Relaxed structures: P-6m2 MoP(10-11) on P63/mmc Al5C3N(0001)

4 cells of MoP(10-11) on 6 of Al5C3N(0001), with [1-210] along [11-20]; the film is strained by +2.9% and +1.9% in the plane and −1.0% along its normal. The learned potential PET-MAD placed the film on the substrate, for up to three pairs of terminations. DFT then relaxed up to 6 Å on each side of the interface, with the rest of the substrate held and the rest of the film rigid, and the same atoms of each slab alone.

The interface (60 Al, 36 C, 24 Mo, 12 N and 24 P atoms), relaxed in r2SCAN+rVV10:
156
Lattice="3.3223 0 0 0 17.263 0 0 0 44.8" pbc="T T F"
N 1.663 2.874 6.621
N 0.002 5.751 6.621
N 1.663 8.628 6.621
N 0.002 11.505 6.621
N 1.663 14.383 6.621
N 0.002 17.26 6.621
Al 1.663 0.956 6.76
Al 0.002 3.833 6.76
Al 1.663 6.71 6.76
Al 0.002 9.587 6.76
Al 1.663 12.464 6.76
Al 0.002 15.342 6.76
Al 1.662 2.873 8.652
Al 0.001 5.75 8.652
Al 1.662 8.628 8.652
Al 0.001 11.505 8.652
Al 1.662 14.382 8.652
Al 0.001 17.259 8.652
C 1.663 0.955 8.972
C 0.002 3.833 8.972
C 1.663 6.71 8.972
C 0.002 9.587 8.972
C 1.663 12.464 8.972
C 0.002 15.341 8.972
Al 1.661 0.959 10.883
Al 0 3.836 10.883
Al 1.661 6.714 10.883
Al 0 9.591 10.883
Al 1.661 12.468 10.883
Al 0 15.345 10.883
C 0 0 11.873
C 1.661 2.877 11.873
C 0 5.754 11.873
C 1.661 8.632 11.873
C 0 11.509 11.873
C 1.661 14.386 11.873
Al 0 1.918 12.865
Al 1.661 4.795 12.865
Al 0 7.672 12.865
Al 1.661 10.55 12.865
Al 0 13.427 12.865
Al 1.661 16.304 12.865
C 0 1.918 14.781
C 1.661 4.795 14.781
C 0 7.672 14.781
C 1.661 10.55 14.781
C 0 13.427 14.781
C 1.661 16.304 14.781
Al 0 0 15.072
Al 1.661 2.877 15.072
Al 0 5.754 15.072
Al 1.661 8.632 15.072
Al 0 11.509 15.072
Al 1.661 14.386 15.072
N 0 0 17.063
Al 0 1.918 17.063
N 1.661 2.877 17.063
Al 1.661 4.795 17.063
N 0 5.754 17.063
Al 0 7.672 17.063
N 1.661 8.632 17.063
Al 1.661 10.55 17.063
N 0 11.509 17.063
Al 0 13.427 17.063
N 1.661 14.386 17.063
Al 1.661 16.304 17.063
Al 0 0 19.053
Al 1.661 2.877 19.053
Al 0 5.754 19.053
Al 1.661 8.632 19.053
Al 0 11.509 19.053
Al 1.661 14.386 19.053
C 0 1.918 19.345
C 1.661 4.795 19.345
C 0 7.672 19.345
C 1.661 10.55 19.345
C 0 13.427 19.345
C 1.661 16.304 19.345
Al 3.288 1.916 21.255
Al 1.742 4.806 21.258
Al 0.086 7.655 21.271
Al 1.695 10.547 21.255
Al 3.241 13.438 21.258
Al 1.575 16.286 21.271
C 1.733 2.881 22.232
C 3.25 11.512 22.232
C 0.114 5.749 22.271
C 1.741 8.621 22.272
C 1.547 14.38 22.271
C 3.242 17.252 22.271
Al 1.578 0.957 23.239
Al 0.194 3.861 23.218
Al 0.082 9.588 23.239
Al 1.466 12.492 23.218
Al 1.84 6.719 23.317
Al 3.143 15.351 23.317
C 0.388 3.832 25.146
C 1.273 12.463 25.146
C 1.509 1.02 25.171
C 2.042 6.745 25.221
C 0.151 9.652 25.171
C 2.94 15.376 25.221
Al 2.061 2.881 25.296
Al 2.921 11.512 25.296
Al 3.155 0.043 25.566
Al 0.387 5.723 25.614
Al 1.827 8.675 25.566
Al 1.273 14.354 25.614
Mo 0.729 2.445 27.402
Mo 0.931 11.076 27.402
Mo 2.266 6.714 27.565
Mo 2.716 15.346 27.564
P 2.35 4.267 27.792
P 2.633 12.898 27.792
P 0.734 8.564 27.863
P 0.926 17.196 27.863
Mo 2.531 0.588 29.55
Mo 0.73 4.917 29.526
Mo 0.93 13.549 29.526
Mo 2.452 9.219 29.55
P 0.836 2.462 29.863
P 0.824 11.093 29.863
P 2.426 6.764 29.964
P 2.557 15.395 29.964
Mo 2.485 3.018 31.602
Mo 0.791 7.342 31.632
Mo 2.498 11.649 31.602
Mo 0.869 15.973 31.632
P 2.507 0.553 31.968
P 0.816 4.844 31.956
P 2.475 9.184 31.968
P 0.843 13.476 31.956
Mo 0.83 1.124 33.684
Mo 2.491 5.44 33.684
Mo 0.83 9.755 33.684
Mo 2.491 14.071 33.684
P 2.491 2.964 34.046
P 0.83 7.28 34.046
P 2.491 11.595 34.046
P 0.83 15.911 34.046
Mo 0.831 3.572 35.751
Mo 2.492 7.888 35.751
Mo 0.831 12.204 35.751
Mo 2.492 16.52 35.751
P 0.831 1.124 36.116
P 2.492 5.44 36.116
P 0.831 9.756 36.116
P 2.492 14.072 36.116
Mo 2.492 1.751 37.721
Mo 0.831 6.067 37.721
Mo 2.492 10.383 37.721
Mo 0.831 14.699 37.721
P 0.83 3.562 38.214
P 2.491 7.877 38.214
P 0.83 12.193 38.214
P 2.491 16.509 38.214

The strained slab of P-6m2 MoP(10-11) alone (24 Mo and 24 P atoms), relaxed in r2SCAN+rVV10:
48
Lattice="3.3223 0 0 0 17.263 0 0 0 24" pbc="T T F"
Mo 0.829 2.411 6.694
P 2.49 4.219 6.744
Mo 2.49 6.726 6.694
P 0.829 8.535 6.744
Mo 0.829 11.042 6.694
P 2.49 12.851 6.744
Mo 2.49 15.358 6.694
P 0.829 17.166 6.744
Mo 2.49 0.582 8.606
Mo 0.829 4.898 8.606
Mo 2.49 9.214 8.606
Mo 0.829 13.529 8.606
P 0.828 2.415 8.987
P 2.49 6.731 8.987
P 0.828 11.047 8.987
P 2.49 15.363 8.987
Mo 2.489 3.022 10.689
Mo 0.828 7.337 10.689
Mo 2.489 11.653 10.689
Mo 0.828 15.969 10.689
P 2.489 0.543 11.023
P 0.828 4.858 11.023
P 2.489 9.174 11.023
P 0.828 13.49 11.023
Mo 0.828 1.141 12.75
Mo 2.489 5.457 12.75
Mo 0.828 9.772 12.75
Mo 2.489 14.088 12.75
P 2.489 2.981 13.112
P 0.828 7.296 13.112
P 2.489 11.612 13.112
P 0.828 15.928 13.112
Mo 0.829 3.589 14.816
Mo 2.491 7.905 14.816
Mo 0.829 12.221 14.816
Mo 2.491 16.537 14.816
P 0.829 1.141 15.181
P 2.49 5.457 15.181
P 0.829 9.773 15.181
P 2.49 14.088 15.181
Mo 2.491 1.768 16.786
Mo 0.829 6.084 16.786
Mo 2.491 10.4 16.786
Mo 0.829 14.716 16.786
P 0.828 3.579 17.279
P 2.489 7.894 17.279
P 0.828 12.21 17.279
P 2.489 16.526 17.279

The interface (60 Al, 36 C, 24 Mo, 12 N and 24 P atoms), relaxed in r2SCAN+rVV10:
156
Lattice="3.3223 0 0 0 17.263 0 0 0 44.8" pbc="T T F"
Al 3.322 -0.001 6.527
Al 1.661 2.876 6.527
Al 3.322 5.753 6.527
Al 1.661 8.631 6.527
Al 3.322 11.508 6.527
Al 1.661 14.385 6.527
C 3.322 1.917 6.77
C 1.661 4.794 6.77
C 3.322 7.671 6.77
C 1.661 10.549 6.77
C 3.322 13.426 6.77
C 1.661 16.303 6.77
Al 0.003 1.916 8.712
Al 1.665 4.793 8.712
Al 0.003 7.67 8.712
Al 1.665 10.547 8.712
Al 0.003 13.424 8.712
Al 1.665 16.302 8.712
C 1.662 2.875 9.718
C 0.001 5.753 9.718
C 1.662 8.63 9.718
C 0.001 11.507 9.718
C 1.662 14.384 9.718
C 0.001 17.261 9.718
Al 1.661 0.958 10.703
Al 0 3.835 10.703
Al 1.661 6.712 10.703
Al 0 9.589 10.703
Al 1.661 12.466 10.703
Al 0 15.344 10.703
C 1.661 0.959 12.617
C 0 3.836 12.617
C 1.661 6.713 12.617
C 0 9.591 12.617
C 1.661 12.468 12.617
C 0 15.345 12.617
Al 0 0 12.909
Al 1.661 2.877 12.909
Al 0 5.754 12.909
Al 1.661 8.632 12.909
Al 0 11.509 12.909
Al 1.661 14.386 12.909
N 0 0 14.899
Al 1.661 0.959 14.899
N 1.661 2.877 14.899
Al 0 3.836 14.899
N 0 5.754 14.899
Al 1.661 6.713 14.899
N 1.661 8.632 14.899
Al 0 9.591 14.899
N 0 11.509 14.899
Al 1.661 12.468 14.899
N 1.661 14.386 14.899
Al 0 15.345 14.899
Al 0 0 16.889
Al 1.661 2.877 16.889
Al 0 5.754 16.889
Al 1.661 8.632 16.889
Al 0 11.509 16.889
Al 1.661 14.386 16.889
C 1.661 0.959 17.181
C 0 3.836 17.181
C 1.661 6.713 17.181
C 0 9.591 17.181
C 1.661 12.468 17.181
C 0 15.345 17.181
Al 1.661 0.959 19.097
Al 0 3.836 19.097
Al 1.661 6.713 19.097
Al 0 9.591 19.097
Al 1.661 12.468 19.097
Al 0 15.345 19.097
C 0 0 20.088
C 1.661 2.877 20.088
C 0 5.754 20.088
C 1.661 8.632 20.088
C 0 11.509 20.088
C 1.661 14.386 20.088
Al 0.04 1.91 21.09
Al 1.623 4.784 21.068
Al 3.272 7.681 21.101
Al 1.621 10.541 21.09
Al 0.038 13.416 21.068
Al 1.712 16.312 21.101
C 0.126 1.911 23.003
C 1.563 4.786 22.976
C 3.167 7.674 23.027
C 1.536 10.542 23.004
C 0.099 13.417 22.976
C 1.817 16.306 23.027
Al 1.788 2.865 23.306
Al 3.214 5.754 23.262
Al 3.195 11.497 23.306
Al 1.77 14.386 23.262
Al 0.163 0.012 23.352
Al 1.499 8.643 23.352
Al 1.507 4.809 25.132
Al 0.155 13.441 25.132
N 1.867 2.929 25.297
N 3.168 5.713 25.286
Al 3.1 7.632 25.311
N 3.117 11.56 25.297
N 1.816 14.345 25.286
Al 1.885 16.264 25.311
N 0.238 0.009 25.362
Al 0.192 1.955 25.368
N 1.424 8.64 25.362
Al 1.47 10.586 25.369
Mo 2.592 4.376 27.565
Mo 2.393 13.007 27.565
Mo 0.683 0.062 27.685
Mo 0.981 8.694 27.684
P 0.782 2.525 27.899
P 2.613 6.916 27.926
P 0.882 11.156 27.899
P 2.373 15.547 27.926
Mo 2.428 1.885 29.618
Mo 0.892 6.202 29.631
Mo 2.558 10.517 29.618
Mo 0.772 14.834 29.631
P 2.522 4.347 29.966
P 2.465 12.979 29.966
P 0.778 0.023 30.051
P 0.886 8.655 30.051
Mo 0.844 3.768 31.698
Mo 2.528 8.087 31.723
Mo 0.82 12.399 31.698
Mo 2.459 16.719 31.722
P 0.848 6.236 32.049
P 0.816 14.868 32.049
P 2.493 1.946 32.055
P 2.494 10.578 32.055
Mo 0.832 1.349 33.776
Mo 2.493 5.665 33.776
Mo 0.832 9.981 33.776
Mo 2.493 14.297 33.776
P 0.832 3.825 34.138
P 2.493 8.141 34.138
P 0.832 12.457 34.138
P 2.493 16.773 34.138
Mo 2.494 3.217 35.843
Mo 0.833 7.532 35.843
Mo 2.494 11.848 35.843
Mo 0.833 16.164 35.843
P 0.833 1.349 36.208
P 2.494 5.665 36.208
P 0.833 9.981 36.208
P 2.494 14.296 36.208
Mo 2.494 0.722 37.812
Mo 0.833 5.038 37.812
Mo 2.494 9.353 37.812
Mo 0.833 13.669 37.812
P 2.493 3.227 38.306
P 0.832 7.543 38.306
P 2.493 11.859 38.306
P 0.832 16.175 38.306
